Relaxed surfaces of K2SiPF12NC23 (Pm)

Miller indices refer to the conventional cell with roughly a = 9.8 Å, b = 7.6 Å, c = 6.4 Å, beta = 100.9°. A slab's termination, or an adsorbate's site, needn't be the most stable one. Unless it was free, the lattice is the bulk crystal's, which may come from another functional.

A (010) slab (46 C, 24 F, 4 K, 2 N, 2 P and 2 Si atoms), relaxed in r2SCAN+rVV10 with the first 36 atoms held:
80
Lattice="6.4334 0 0 1.8531 9.5877 0 0 0 28.3145" pbc="T T F"
K 6.369 0.263 11.634
F 2.113 1.706 11.634
Si 3.697 2.367 11.634
F 5.282 3.031 11.634
K 1.017 4.454 11.634
F 3.185 6.253 11.634
P 4.55 7.129 11.634
F 5.909 8.008 11.634
F 4.199 1.275 12.827
F 3.198 3.462 12.827
F 5.183 6.168 12.771
F 3.91 8.09 12.769
C 4.853 0.098 15.487
C 3.479 0.376 15.487
C 0.721 0.906 15.487
C 5.763 1.17 15.487
C 3.03 1.709 15.487
C 1.649 1.972 15.487
C 5.294 2.496 15.487
N 3.935 2.76 15.487
C 1.173 3.289 15.487
C 6.219 3.558 15.487
C 3.484 4.073 15.487
C 2.104 4.344 15.487
C 5.776 4.891 15.487
C 4.397 5.144 15.487
C 1.652 5.684 15.487
C 6.7 5.953 15.487
C 3.942 6.483 15.487
C 2.569 6.754 15.487
C 6.239 7.287 15.487
C 4.863 7.556 15.487
C 2.11 8.089 15.487
C 7.162 8.355 15.487
C 4.409 8.895 15.487
C 3.029 9.159 15.487
C 4.852 0.092 7.811
C 3.476 0.37 7.806
C 0.719 0.9 7.84
C 5.762 1.165 7.84
C 3.026 1.702 7.839
N 3.933 2.753 7.831
C 3.481 4.071 7.826
C 2.102 4.34 7.83
C 5.776 4.888 7.825
C 4.395 5.139 7.807
C 1.649 5.679 7.817
C 6.697 5.947 7.811
C 3.939 6.478 7.787
C 2.564 6.748 7.802
C 6.237 7.282 7.791
C 4.86 7.55 7.776
C 2.108 8.084 7.805
C 7.159 8.349 7.802
C 4.405 8.89 7.786
C 3.024 9.152 7.808
C 1.645 1.965 7.854
C 5.296 2.49 7.854
C 1.169 3.284 7.855
C 6.219 3.553 7.854
F 4.198 1.278 10.425
F 3.198 3.46 10.427
F 5.183 6.17 10.486
F 3.91 8.089 10.487
F 4.374 1.445 17.901
F 3.475 3.679 17.983
F 4.998 6.179 18.079
F 3.703 8.087 18.135
F 5.96 8.172 18.576
F 5.625 3.121 19.011
F 2.383 1.967 19.195
Si 4.008 2.542 19.162
P 4.724 7.324 19.193
K 0.318 0.454 19.572
K 1.315 4.54 19.744
F 3.457 6.487 19.738
F 5.721 6.574 20.207
F 4.501 1.403 20.278
F 4.433 8.479 20.263
F 3.658 3.644 20.358
